Relaxed structures from a DFT study of antisite disorder in WSi2 (I4/mmm); long-range order parameter 0.90, where 1 is ordered and 0 random

They can include metastable forms, forms that only their symmetry keeps from distorting, and reference structures, such as a clean host or a free molecule. Many lattices were held, and may come from another functional. Learned potentials proposed many of the starting structures, and made any amorphous part.

A periodic cell (126 Si and 63 W atoms), relaxed in PBEsol with the lattice free:
189
Lattice="-11.256 4.8051 3.9414 6.4322 9.6388 7.848 1.6301 8.0426 -11.8028" pbc="T T T"
Si -4.949 11.101 -9.259
Si 1.647 8.057 -9.181
Si -1.507 11.208 -9.197
Si 1.644 11.234 -9.178
Si -3.5 12.569 -8.077
W 0.053 6.455 -7.897
W 0.027 9.646 -7.874
W -3.212 9.695 -7.872
W 3.231 12.856 -7.855
W -2.059 13.98 -6.723
Si -1.57 8.042 -6.577
Si 1.64 8.051 -6.586
Si -8.005 11.254 -6.572
Si -1.601 11.33 -6.578
Si 1.628 11.254 -6.571
Si 4.843 14.461 -6.565
Si -4.892 11.149 -6.523
Si -3.166 6.463 -5.256
Si 0.028 6.466 -5.305
Si 0.008 9.662 -5.253
Si 3.244 9.663 -5.288
Si -3.137 16.041 -5.252
Si -0.087 15.975 -5.288
Si 6.452 16.064 -5.254
Si -6.43 9.622 -5.22
Si -3.173 9.644 -5.229
Si -6.397 12.878 -5.239
Si 0.006 12.92 -5.249
Si 3.223 12.869 -5.24
Si -6.394 16.055 -5.232
Si 3.222 16.064 -5.243
Si -3.252 12.792 -5.03
W -1.489 4.956 -4.004
W 1.656 8.064 -3.986
W 1.59 11.277 -3.978
W 1.625 4.844 -3.92
W -4.798 8.028 -3.924
W -1.599 8.034 -3.928
W -4.815 11.218 -3.935
W -1.566 11.214 -3.872
W -7.997 11.261 -3.947
W 4.85 11.274 -3.917
W -1.609 14.447 -3.879
W -8.007 14.458 -3.945
W -4.831 14.482 -3.897
W 1.613 14.483 -3.93
W 4.834 14.462 -3.928
W -4.797 17.653 -3.925
W 4.853 17.657 -3.944
Si 3.284 9.673 -2.844
Si 0 16.093 -2.667
Si 3.228 16.075 -2.652
Si 6.46 16.076 -2.655
Si -0.031 3.217 -2.628
Si -3.223 6.406 -2.612
Si 0.138 6.567 -2.577
Si -6.423 9.628 -2.62
Si -3.198 9.626 -2.621
Si 0.032 9.567 -2.613
Si -9.59 9.691 -2.624
Si 0.015 12.838 -2.644
Si -6.407 12.852 -2.635
Si -3.21 12.854 -2.579
Si 3.189 12.859 -2.622
Si -6.415 16.075 -2.622
Si -3.194 16.056 -2.618
Si -4.827 4.788 -1.292
Si 1.59 4.822 -1.295
Si -8.043 8.025 -1.303
Si -4.825 8.029 -1.289
Si -1.605 8.023 -1.293
Si 1.717 10.977 -1.33
Si -4.808 11.22 -1.31
Si -1.636 11.225 -1.29
Si -8.006 11.257 -1.317
Si 4.92 11.404 -1.295
Si -4.809 14.475 -1.301
Si -1.579 14.469 -1.283
Si 1.571 14.549 -1.346
Si 4.846 14.46 -1.309
Si -4.797 17.68 -1.308
Si -1.617 17.663 -1.326
Si 1.612 17.685 -1.343
Si 4.859 17.686 -1.331
Si -1.544 4.905 -1.209
W 2.095 8.457 -1.129
W -3.194 3.217 0.024
W 0.022 3.191 0.006
W -6.444 6.432 0.005
W -0.003 6.444 0.007
W -6.445 9.642 -0.007
W -3.223 9.63 -0.003
W -0.082 9.651 0.046
Si 0.255 12.59 -0.008
W -6.364 12.816 -0.041
W -3.209 12.848 0.008
W 2.884 12.842 -0.026
W -3.205 16.08 -0.007
W 0.009 16.114 -0.018
W 3.23 16.129 -0.042
W -3.18 19.295 -0.032
W 0.002 19.26 -0.019
W -3.239 6.435 0.063
Si 3.656 9.909 0.162
Si -1.587 1.596 1.299
Si -8.049 4.825 1.293
Si -4.839 4.811 1.272
Si -1.578 4.827 1.321
Si 1.592 4.802 1.322
Si -8.055 8.031 1.297
Si -1.624 8.023 1.334
Si 1.57 8.005 1.313
Si -4.831 8.051 1.303
Si -8.094 11.241 1.297
Si -4.832 11.226 1.3
Si -1.66 11.232 1.302
Si 4.919 11.603 1.311
W 4.725 14.236 1.266
Si -4.795 14.456 1.288
Si -1.56 14.453 1.252
Si 1.645 14.579 1.315
Si -4.762 17.7 1.285
Si -1.623 17.662 1.296
Si 1.628 17.688 1.295
Si 1.662 11.088 1.374
Si -9.648 6.424 2.627
Si -0.001 6.431 2.63
Si 3.197 6.379 2.649
Si -6.472 6.507 2.599
Si -6.457 9.63 2.614
Si -3.206 9.639 2.624
Si -0.043 9.609 2.649
Si -6.593 12.76 2.566
Si 0.013 12.823 2.63
Si -3.183 12.865 2.618
Si 6.56 12.941 2.604
Si -3.17 16.03 2.635
Si -0.01 16.111 2.611
Si -3.146 19.323 2.583
Si -3.191 6.463 2.662
Si 3.187 9.619 2.67
Si 3.148 12.862 2.678
W -11.22 4.809 3.927
W -7.978 4.802 3.922
W -1.533 4.803 3.891
W -8.039 8.014 3.94
W -1.602 8.04 3.945
W 1.608 8.022 3.921
W -4.837 8.125 3.886
W -1.616 11.247 3.914
W 1.575 11.225 3.949
W 4.815 11.17 3.891
W -4.839 11.255 3.921
Si -5.041 14.113 3.852
W -1.567 14.462 3.906
W 1.527 14.481 3.923
W -4.637 17.718 3.879
W -1.574 17.699 3.924
W -8.045 11.127 3.997
Si -9.626 6.42 5.233
Si -6.34 6.414 5.229
Si -0.019 6.434 5.239
Si -3.208 9.625 5.228
Si 3.202 9.638 5.243
Si -3.18 12.837 5.214
Si 0.005 12.83 5.239
W 3.494 13.042 5.197
Si -3.187 16.04 5.171
Si 0 16.089 5.234
Si -6.428 9.612 5.257
Si -0.012 9.62 5.252
Si -6.5 12.712 5.293
Si -1.615 11.228 6.542
Si 1.663 11.293 6.526
Si -4.819 14.429 6.526
Si -1.599 14.459 6.538
Si -4.824 11.224 6.559
Si 4.814 11.207 6.56
W -3.212 12.844 7.833
W -3.233 16.055 7.836
W -3.232 9.641 7.851
W -0.007 9.637 7.85
W -6.427 12.814 7.859
W -0.029 12.841 7.863
Si -1.656 11.201 9.121
Si 1.614 11.22 9.132
Si -4.824 14.435 9.142
Si -4.831 11.232 9.153
Si -3.224 12.838 10.467

A periodic cell (126 Si and 63 W atoms), relaxed in PBEsol with the lattice free:
189
Lattice="-11.2633 4.837 3.9502 6.4104 9.6372 7.8714 -1.6061 8.044 -11.8202" pbc="T T T"
Si -3.241 9.629 -10.523
Si -1.616 8.045 -9.196
Si -1.617 11.227 -9.198
Si -4.824 11.26 -9.19
W -6.373 9.65 -7.927
W -3.238 9.629 -7.905
W -0.013 9.66 -7.906
W -9.67 12.847 -7.879
W -6.46 12.83 -7.848
Si -4.796 7.998 -6.577
Si -1.623 8.072 -6.596
Si -8.053 11.174 -6.589
Si -4.824 11.234 -6.581
Si -1.602 11.231 -6.609
Si -11.297 11.28 -6.574
Si -11.252 14.444 -6.569
Si -0.011 6.442 -5.264
Si 0.043 9.684 -5.297
Si -3.196 12.774 -5.318
Si -0.016 12.863 -5.285
Si -6.48 13.016 -5.29
Si -3.195 6.404 -5.223
Si -6.288 9.55 -5.226
Si -3.251 9.696 -5.243
Si -9.667 12.82 -5.209
Si -6.459 16.082 -5.246
Si -9.647 9.787 -5.073
W -1.554 8.18 -4.085
W -1.599 4.71 -4
Si -7.475 11.239 -3.953
W -4.699 14.423 -4.029
W -1.676 14.43 -4.02
W -8.174 14.506 -3.959
W 1.628 14.461 -3.978
W -8.068 17.673 -3.952
W -8.056 8.017 -3.87
W -4.764 7.982 -3.92
W -11.297 11.27 -3.937
W -1.597 11.279 -3.949
W 1.536 11.303 -3.919
Si -5.004 11.687 -3.8
Si -9.656 12.834 -2.652
Si -0.01 3.176 -2.64
Si -6.413 6.419 -2.606
Si -0.11 6.439 -2.648
W -2.758 6.564 -2.569
Si -6.344 9.538 -2.622
Si -3.238 9.61 -2.649
Si -9.618 9.692 -2.61
Si -0.035 9.688 -2.635
Si -3.169 12.862 -2.623
Si -0.023 12.924 -2.62
Si 3.199 12.877 -2.642
W -6.272 15.867 -2.624
W -0.14 15.929 -2.648
Si -9.689 16.127 -2.628
Si -3.241 16.11 -2.624
Si 3.189 16.075 -2.647
Si -0.028 19.262 -2.645
Si -6.513 13.161 -2.544
Si -1.676 4.698 -1.271
Si -4.766 4.883 -1.32
Si -11.211 8.039 -1.305
Si -8.039 8.046 -1.29
Si -4.773 7.966 -1.291
Si -8.091 11.286 -1.284
Si -4.855 11.295 -1.263
Si -1.64 11.287 -1.305
Si 1.514 11.301 -1.308
Si 1.614 14.479 -1.281
Si -7.994 17.631 -1.337
Si 1.571 17.63 -1.345
Si -4.893 17.705 -1.318
Si -1.607 17.698 -1.291
Si 1.509 8.02 -1.24
Si -1.6 8.153 -1.153
Si -4.79 14.467 -1.185
Si -1.681 14.457 -1.236
Si -8.142 14.564 -1.244
Si 3.34 9.909 -0.073
W -3.354 19.354 -0.114
W -0.018 0.022 -0.017
W -3.235 3.167 0.003
W -0.005 3.23 -0.004
Si 0.141 6.096 0.042
W -9.66 6.424 0.019
W -6.431 6.419 0.031
W -9.689 9.642 0.026
W -6.438 9.639 -0.014
W -3.26 9.72 0.022
W -0.061 9.714 0.017
W 3.182 12.811 0
W -3.242 12.887 0.016
W -0.037 12.869 0.029
W 3.24 16.033 0.001
W -6.443 16.101 0.045
W -3.228 16.1 0.035
W -0.011 16.063 0.017
W -6.464 19.315 -0.002
W -3.252 6.412 0.101
W -9.704 12.891 0.072
W -6.495 12.879 0.052
Si 1.669 4.719 1.335
Si -8.047 4.817 1.304
Si -4.845 4.803 1.324
Si -1.689 4.773 1.327
Si -8.031 8.018 1.29
Si -4.846 8.056 1.321
Si -1.653 8.068 1.308
Si 1.621 8.116 1.258
Si -8.072 11.248 1.304
Si -4.876 11.276 1.323
Si -1.65 11.286 1.342
Si 1.522 11.292 1.324
Si 4.818 14.44 1.303
Si -8.086 14.504 1.325
Si -4.85 14.489 1.347
Si -1.631 14.492 1.346
Si 1.587 14.462 1.322
Si -4.783 17.726 1.33
W -1.759 17.999 1.325
Si -6.446 3.224 2.613
Si -9.657 6.42 2.635
Si -6.436 6.412 2.642
Si -3.252 6.425 2.648
Si 0.005 6.429 2.611
Si 3.195 6.412 2.618
Si -9.601 9.552 2.583
Si -6.445 9.632 2.624
Si -3.241 9.646 2.634
Si 3.19 9.64 2.631
Si -0.044 9.665 2.635
Si 3.178 12.849 2.619
Si -0.073 16.121 2.626
Si -6.368 16.175 2.593
Si -6.45 19.29 2.632
Si -6.476 12.83 2.661
Si -3.255 12.871 2.661
Si -0.029 12.883 2.663
Si -3.199 16.11 2.655
W -1.604 4.802 3.903
W 1.594 4.817 3.909
W -8.053 8.036 3.93
W -1.619 8.042 3.902
W 1.579 8.037 3.908
W -8.092 11.215 3.938
W -4.862 11.237 3.944
W 1.577 11.245 3.922
W 4.8 11.24 3.923
W -1.646 11.27 3.944
W 1.585 14.469 3.949
W -4.849 8.034 3.957
W -4.898 14.471 3.96
W -1.663 14.464 3.97
W -4.857 17.676 3.959
Si -6.48 6.424 5.237
Si -3.209 6.424 5.207
Si -0.022 6.416 5.194
Si 3.206 6.409 5.217
Si -6.446 9.633 5.244
Si -3.237 9.647 5.224
Si 3.192 9.641 5.212
Si -0.029 9.655 5.22
Si -6.456 12.818 5.235
Si -3.257 12.862 5.249
Si 3.152 12.859 5.235
Si -0.018 12.874 5.252
Si -6.397 16.149 5.286
Si -3.249 16.069 5.268
Si -1.611 8.047 6.503
Si 1.592 8.037 6.537
Si 4.808 8.025 6.543
Si -8.074 8.035 6.564
Si 1.571 11.247 6.557
Si 4.788 11.233 6.555
Si -4.859 11.252 6.564
Si -1.642 11.287 6.559
Si -4.856 14.464 6.577
Si -1.631 14.463 6.587
W 3.192 9.622 7.844
W -3.232 9.656 7.835
W -0.043 9.662 7.855
W -6.475 12.858 7.855
W -3.265 12.862 7.867
W -0.025 12.856 7.866
Si -1.643 11.268 9.148
Si -4.865 11.232 9.163
Si -4.868 14.476 9.168
Si -3.309 12.903 10.47

A periodic cell (126 Si and 63 W atoms), relaxed in PBEsol with the lattice free:
189
Lattice="-4.8129 -4.8145 11.783 -9.6555 9.6264 -0.0133 -6.4563 -9.6347 -7.8738" pbc="T T T"
W -12.886 -3.202 -7.867
Si -8.062 -8.06 -6.552
Si -11.255 -4.811 -6.613
Si -14.506 -1.632 -6.565
Si -12.877 -3.217 -5.25
Si -9.675 -3.215 -5.251
Si -9.631 -6.412 -5.234
Si -6.478 -6.442 -5.242
Si -16.118 -0.038 -5.241
Si -12.897 -0.021 -5.246
W -11.268 -8.024 -3.961
W -4.926 -4.791 -3.979
W -11.283 -1.625 -3.956
W -14.518 1.591 -3.955
W -11.309 1.593 -3.972
W -8.075 -8.044 -3.935
W -11.253 -4.814 -3.927
W -8.069 -4.826 -3.936
W -14.508 -1.651 -3.948
W -8.098 -1.595 -3.919
Si -16.115 -3.249 -2.652
Si -6.394 -0.075 -2.722
Si -9.741 -0.015 -2.661
W -12.822 3.454 -2.667
Si -9.663 -9.655 -2.64
Si -6.463 -6.455 -2.628
Si -12.797 -6.372 -2.633
Si -9.653 -6.418 -2.621
Si -3.142 -3.37 -2.579
Si -12.894 -3.24 -2.648
Si -9.682 -3.219 -2.623
Si -6.538 -3.248 -2.623
Si -16.107 -0.024 -2.647
Si -12.918 -0.011 -2.649
Si -9.693 3.171 -2.632
Si -8.218 1.49 -1.408
Si -4.656 1.724 -1.352
Si -11.254 -8.028 -1.325
Si -8.046 -8.032 -1.305
Si -14.516 -4.836 -1.321
Si -11.259 -4.807 -1.299
Si -8.081 -4.827 -1.305
Si -4.901 -4.847 -1.264
Si -17.707 -1.63 -1.331
Si -14.513 -1.633 -1.318
Si -11.315 -1.639 -1.332
Si -8.13 -1.639 -1.305
Si -4.829 -1.644 -1.34
Si -1.607 -1.631 -1.298
Si -14.472 1.622 -1.333
Si -11.363 1.604 -1.332
Si -8.061 4.84 -1.308
Si -11.192 4.812 -1.232
Si -6.192 0.409 -0.202
W -6.446 -3.295 -0.051
W -9.828 -0.013 -0.061
Si -6.802 2.952 -0.113
W -12.859 -9.612 -0.012
W -9.656 -9.64 -0.017
W -16.137 -6.401 0.023
W -12.868 -6.423 -0.013
W -9.664 -6.431 -0.002
W -6.473 -6.439 0.005
W -16.117 -3.232 -0.024
W -12.906 -3.24 -0.024
W -9.693 -3.229 -0.015
W -3.212 -3.226 0.014
W -16.115 -0.014 -0.024
W -12.932 -0.04 -0.021
W -3.205 -0.042 -0.011
W -12.891 3.208 -0.008
W -9.666 3.18 0.001
W -9.652 6.407 0.003
W -9.663 9.587 0.011
W -7.654 -1.063 1.11
W -11.386 -11.255 1.266
Si -14.509 -8.026 1.338
Si -11.249 -8.016 1.313
Si -8.059 -8.035 1.301
Si -17.719 -4.82 1.29
Si -14.496 -4.817 1.29
Si -11.257 -4.796 1.312
Si -8.062 -4.798 1.301
Si -4.852 -4.817 1.312
Si -11.308 -1.65 1.294
Si -17.712 -1.619 1.287
Si -14.506 -1.632 1.278
Si -4.93 -1.593 1.265
Si -1.622 -1.63 1.312
Si -8.144 1.461 1.284
Si -14.516 1.581 1.278
Si -11.32 1.567 1.295
Si -4.711 1.67 1.305
Si -11.29 4.821 1.304
Si -8.043 4.812 1.269
Si -6.265 3.308 2.486
Si -12.874 -9.56 2.645
Si -9.659 -9.641 2.623
Si -16.093 -6.418 2.619
Si -12.874 -6.396 2.619
Si -9.653 -6.403 2.631
Si -6.449 -6.422 2.625
Si -19.315 -3.226 2.618
Si -16.104 -3.228 2.609
Si -12.874 -3.215 2.616
Si -6.49 -3.186 2.575
Si -3.24 -3.214 2.63
Si -9.588 -3.127 2.563
Si -9.688 -0.148 2.622
Si -16.1 -0.011 2.602
Si -12.901 -0.03 2.597
Si -3.217 -0.032 2.619
Si -12.901 3.203 2.614
Si -9.782 3.226 2.559
Si -9.658 6.393 2.628
Si -6.313 -0.03 2.798
Si -7.951 2.056 3.678
W -11.286 -11.25 3.901
W -14.434 -11.223 3.93
W -14.465 -8.003 3.923
W -11.269 -7.998 3.936
W -8.057 -8.03 3.929
W -17.72 -4.84 3.915
W -14.498 -4.814 3.91
W -11.262 -4.807 3.922
W -8.047 -4.83 3.941
W -4.825 -4.822 3.926
W -8.008 -1.686 3.913
W -17.699 -1.617 3.927
W -14.496 -1.627 3.895
W -11.306 -1.628 3.918
W -14.493 1.595 3.902
W -11.352 1.589 3.872
W -8.042 4.743 3.909
W -11.265 4.797 3.924
W -11.256 8.001 3.926
W -4.781 -1.653 3.971
W -9.186 0.467 5.05
Si -12.862 -9.606 5.229
Si -9.673 -9.627 5.209
Si -16.09 -6.422 5.215
Si -12.879 -6.388 5.217
Si -9.669 -6.399 5.222
Si -6.431 -6.416 5.213
Si -19.32 -3.241 5.206
Si -16.099 -3.223 5.2
Si -12.86 -3.22 5.224
Si -9.662 -3.186 5.207
Si -6.437 -3.241 5.227
Si -3.206 -3.239 5.235
Si -16.059 -0.029 5.179
Si -12.869 -0.033 5.205
Si -6.516 0.042 5.224
Si -9.69 3.131 5.231
Si -12.875 3.198 5.21
Si -7.931 -8.103 6.497
Si -11.354 -8 6.538
Si -14.49 -4.818 6.525
Si -4.822 -4.838 6.539
Si -17.717 -1.628 6.513
Si -14.455 -1.628 6.504
Si -8.109 -1.586 6.503
Si -4.825 -1.606 6.524
Si -11.18 -1.532 6.508
Si -11.239 1.522 6.544
Si -14.426 1.622 6.502
Si -11.247 4.777 6.549
Si -11.265 -4.788 6.566
Si -8.07 -4.821 6.552
Si -8.03 1.697 6.744
W -6.426 -6.452 7.845
W -6.426 -3.262 7.839
W -12.918 -3.215 7.83
W -15.973 0.015 7.77
W -12.876 3.21 7.846
Si -9.497 -6.827 7.882
W -9.62 -3.206 7.868
W -12.881 -0.005 7.863
W -9.626 -0.01 7.929
W -12.858 6.402 7.851
Si -8.042 -4.844 9.125
Si -11.297 -1.628 9.12
Si -14.448 1.601 9.148
Si -4.809 -4.826 9.17
Si -7.954 -1.574 9.168
Si -11.252 1.605 9.164
Si -6.435 -3.292 10.509
Si -9.647 -0.009 10.537
Si -12.857 3.198 10.483
